Relaxed structures: P-3m1 MgI2(0001) on R-3 CaSnO3(0001)

7 cells of MgI2(0001) on 4 of CaSnO3(0001), with [1-540] along [1-210]; the film is strained by +0.1% and +0.1% in the plane and +0.1% along its normal. The learned potential PET-MAD placed the film on the substrate, for up to three pairs of terminations. DFT then relaxed up to 6 Å on each side of the interface, with the rest of the substrate held and the rest of the film rigid, and the same atoms of each slab alone.

The interface (32 Ca, 42 I, 21 Mg, 96 O and 32 Sn atoms), relaxed in r2SCAN+rVV10:
223
Lattice="11.0071 0 0 -5.5036 9.5325 0 0 0 53.76" pbc="T T F"
Ca 0.001 -0.001 7.449
Ca 5.504 -0.001 7.449
Ca -2.751 4.766 7.449
Ca 2.753 4.766 7.449
O 3.435 0.041 8.117
O 8.938 0.041 8.117
O 1.07 1.768 8.119
O 6.574 1.768 8.119
O 3.75 2.955 8.119
O 9.254 2.955 8.119
O 0.683 4.807 8.117
O 6.187 4.807 8.117
O -1.681 6.534 8.119
O 3.822 6.534 8.119
O 0.999 7.722 8.119
O 6.502 7.722 8.119
Sn 0.001 3.176 9.141
Sn 5.505 3.176 9.141
Sn -2.751 7.942 9.141
Sn 2.753 7.942 9.141
Sn 2.752 1.588 9.355
Sn 8.256 1.588 9.355
Sn 0.001 6.354 9.355
Sn 5.504 6.354 9.355
O -0.977 1.83 10.425
O 4.527 1.83 10.425
O 1.655 3.001 10.427
O 7.159 3.001 10.427
O -0.673 4.697 10.428
O 4.83 4.697 10.428
O -3.729 6.596 10.425
O 1.775 6.596 10.425
O -1.096 7.768 10.427
O 4.407 7.768 10.427
O -3.425 9.463 10.428
O 2.079 9.463 10.428
Ca -2.751 4.765 11.376
Ca 2.753 4.765 11.376
Ca -5.502 9.531 11.376
Ca 0.001 9.531 11.376
Ca 0 3.178 12.254
Ca 5.504 3.178 12.254
Ca -2.752 7.944 12.254
Ca 2.752 7.944 12.254
O 3.876 0.171 13.191
O 9.379 0.171 13.191
O 0.962 1.324 13.191
O 6.465 1.324 13.191
O 3.418 3.271 13.191
O 8.921 3.271 13.191
O 1.124 4.937 13.191
O 6.628 4.937 13.191
O -1.79 6.091 13.191
O 3.713 6.091 13.191
O 0.666 8.037 13.191
O 6.17 8.037 13.191
Sn 2.752 1.589 14.164
Sn 8.255 1.589 14.164
Sn 0 6.355 14.164
Sn 5.504 6.355 14.164
Sn 0 0 14.545
Sn 5.504 0 14.545
Sn -2.752 4.766 14.545
Sn 2.752 4.766 14.545
O 1.79 0.264 15.518
O 7.294 0.264 15.518
O 4.379 1.418 15.518
O 9.883 1.418 15.518
O 2.086 3.084 15.518
O 7.589 3.084 15.518
O -0.962 5.031 15.518
O 4.542 5.031 15.518
O 1.628 6.184 15.518
O 7.131 6.184 15.518
O -0.666 7.85 15.518
O 4.837 7.85 15.518
Ca 0 3.178 16.455
Ca 5.504 3.178 16.455
Ca -2.752 7.944 16.455
Ca 2.752 7.944 16.455
Ca 2.752 1.589 17.338
Ca 8.255 1.589 17.338
Ca 0 6.355 17.338
Ca 5.504 6.355 17.338
O 0.666 1.683 18.276
O 6.17 1.683 18.276
O -1.628 3.348 18.276
O 3.876 3.348 18.276
O 0.962 4.502 18.276
O 6.465 4.502 18.276
O -2.086 6.449 18.276
O 3.418 6.449 18.276
O -4.38 8.114 18.276
O 1.124 8.114 18.276
O -1.79 9.268 18.276
O 3.713 9.268 18.276
Sn 0 0 19.249
Sn 5.504 0 19.249
Sn -2.752 4.766 19.249
Sn 2.752 4.766 19.249
Sn 0 3.178 19.629
Sn 5.504 3.178 19.629
Sn -2.752 7.944 19.629
Sn 2.752 7.944 19.629
O -0.666 1.495 20.603
O 4.838 1.495 20.603
O 1.79 3.442 20.603
O 7.294 3.442 20.603
O -1.124 4.596 20.603
O 4.379 4.596 20.603
O -3.418 6.261 20.603
O 2.086 6.261 20.603
O -0.962 8.208 20.603
O 4.542 8.208 20.603
O -3.876 9.362 20.603
O 1.628 9.362 20.603
Ca 2.754 1.588 21.545
Ca 0.002 6.354 21.542
Ca 5.5 6.351 21.547
Ca 8.255 1.591 21.553
Ca -2.747 4.768 22.417
Ca 2.756 4.767 22.426
Ca -5.495 9.524 22.388
Ca -0.015 9.528 22.418
O 3.725 2.909 23.349
O 3.416 0.052 23.378
O 9.005 0.069 23.45
O 1.058 1.717 23.436
O 6.612 1.744 23.369
O 9.232 2.948 23.394
O 0.675 4.832 23.373
O 6.178 4.827 23.361
O -1.658 6.53 23.384
O 3.85 6.537 23.368
O 0.987 7.717 23.386
O 6.46 7.735 23.435
Sn 5.495 3.164 24.428
Sn 0.002 3.192 24.471
Sn -2.747 7.934 24.479
Sn 2.758 7.932 24.47
Sn 2.761 1.579 24.669
Sn 8.251 1.601 24.68
Sn 5.498 6.328 24.67
Sn 0.004 6.359 24.662
O 4.789 4.692 25.647
O 4.52 1.8 25.664
O 1.701 3 25.679
O 7.15 2.988 25.682
O -0.643 4.741 25.709
O -3.751 6.546 25.687
O 1.743 6.583 25.691
O -1.067 7.745 25.701
O 4.4 7.673 25.737
O -3.379 9.486 25.728
O 2.104 9.492 25.711
O -1.044 1.906 25.75
Ca 10.982 0.004 26.06
Ca -2.727 4.729 26.318
Ca 0.016 9.522 26.326
Ca 2.744 4.78 26.371
I 4.055 0.799 29.23
I 8.009 2.161 29.154
I 0.918 3.513 29.177
I 4.876 4.891 29.186
I -2.217 6.273 29.234
I 1.717 7.622 29.161
I 5.658 8.961 29.278
Mg 5.67 2.615 30.838
Mg 1.701 1.282 30.912
Mg -1.435 3.971 30.859
Mg 2.491 5.329 30.864
Mg 6.434 6.673 30.918
Mg -0.597 8.073 30.895
Mg 3.256 9.428 30.857
I -0.657 1.716 32.544
I 3.303 3.068 32.536
I 7.217 4.414 32.547
I 0.146 5.787 32.541
I 4.059 7.153 32.537
I -2.991 8.513 32.55
I 6.445 0.359 32.55
I 4.077 0.794 36.087
I 8.008 2.156 36.087
I 0.932 3.517 36.087
I 4.863 4.879 36.087
I -2.213 6.241 36.087
I 1.718 7.603 36.087
I 5.65 8.964 36.087
Mg 1.719 1.249 37.752
Mg 5.65 2.61 37.752
Mg -1.426 3.972 37.752
Mg 2.505 5.334 37.752
Mg 6.436 6.696 37.752
Mg -0.64 8.057 37.752
Mg 3.291 9.419 37.752
I 6.435 0.341 39.417
I -0.641 1.702 39.417
I 3.29 3.064 39.417
I 7.221 4.426 39.417
I 0.145 5.788 39.417
I 4.076 7.15 39.417
I -3 8.511 39.417
I 4.072 0.791 42.937
I 8.003 2.153 42.937
I 0.927 3.514 42.937
I 4.859 4.876 42.937
I -2.217 6.238 42.937
I 1.714 7.6 42.937
I 5.645 8.961 42.937
Mg 1.714 1.244 44.595
Mg 5.645 2.606 44.595
Mg -1.431 3.968 44.595
Mg 2.5 5.33 44.595
Mg 6.431 6.691 44.595
Mg -0.645 8.053 44.595
Mg 3.286 9.415 44.595
I 6.431 0.338 46.247
I -0.645 1.7 46.247
I 3.287 3.061 46.247
I 7.218 4.423 46.247
I 0.142 5.785 46.247
I 4.073 7.147 46.247
I -3.003 8.508 46.247

The strained slab of P-3m1 MgI2(0001) alone (42 I and 21 Mg atoms), relaxed in r2SCAN+rVV10:
63
Lattice="11.0071 0 0 -5.5036 9.5325 0 0 0 30.24" pbc="T T F"
I 4.073 0.769 6.626
I 8.004 2.131 6.626
I 0.928 3.492 6.626
I 4.859 4.854 6.626
I -2.217 6.216 6.626
I 1.715 7.578 6.626
I 5.646 8.94 6.626
Mg 1.715 1.223 8.282
Mg 5.646 2.585 8.282
Mg -1.43 3.947 8.282
Mg 2.501 5.309 8.282
Mg 6.433 6.67 8.282
Mg -0.644 8.032 8.282
Mg 3.288 9.394 8.282
I 6.432 0.314 9.944
I -0.644 1.676 9.944
I 3.287 3.037 9.944
I 7.218 4.399 9.944
I 0.142 5.761 9.944
I 4.073 7.123 9.944
I -3.003 8.484 9.944
I 4.074 0.771 13.454
I 8.005 2.133 13.454
I 0.929 3.495 13.454
I 4.861 4.856 13.454
I -2.216 6.218 13.454
I 1.716 7.58 13.454
I 5.647 8.942 13.454
Mg 1.716 1.226 15.119
Mg 5.647 2.588 15.119
Mg -1.429 3.949 15.119
Mg 2.502 5.311 15.119
Mg 6.433 6.673 15.119
Mg -0.643 8.035 15.119
Mg 3.288 9.396 15.119
I 6.432 0.318 16.783
I -0.644 1.68 16.783
I 3.287 3.041 16.783
I 7.218 4.403 16.783
I 0.142 5.765 16.783
I 4.074 7.127 16.783
I -3.002 8.488 16.783
I 4.069 0.768 20.304
I 8.001 2.13 20.304
I 0.925 3.491 20.304
I 4.856 4.853 20.304
I -2.22 6.215 20.304
I 1.711 7.577 20.304
I 5.642 8.939 20.304
Mg 1.711 1.221 21.962
Mg 5.642 2.583 21.962
Mg -1.434 3.945 21.962
Mg 2.497 5.307 21.962
Mg 6.428 6.668 21.962
Mg -0.648 8.03 21.962
Mg 3.283 9.392 21.962
I 6.429 0.315 23.614
I -0.647 1.677 23.614
I 3.284 3.038 23.614
I 7.215 4.4 23.614
I 0.139 5.762 23.614
I 4.07 7.124 23.614
I -3.006 8.486 23.614
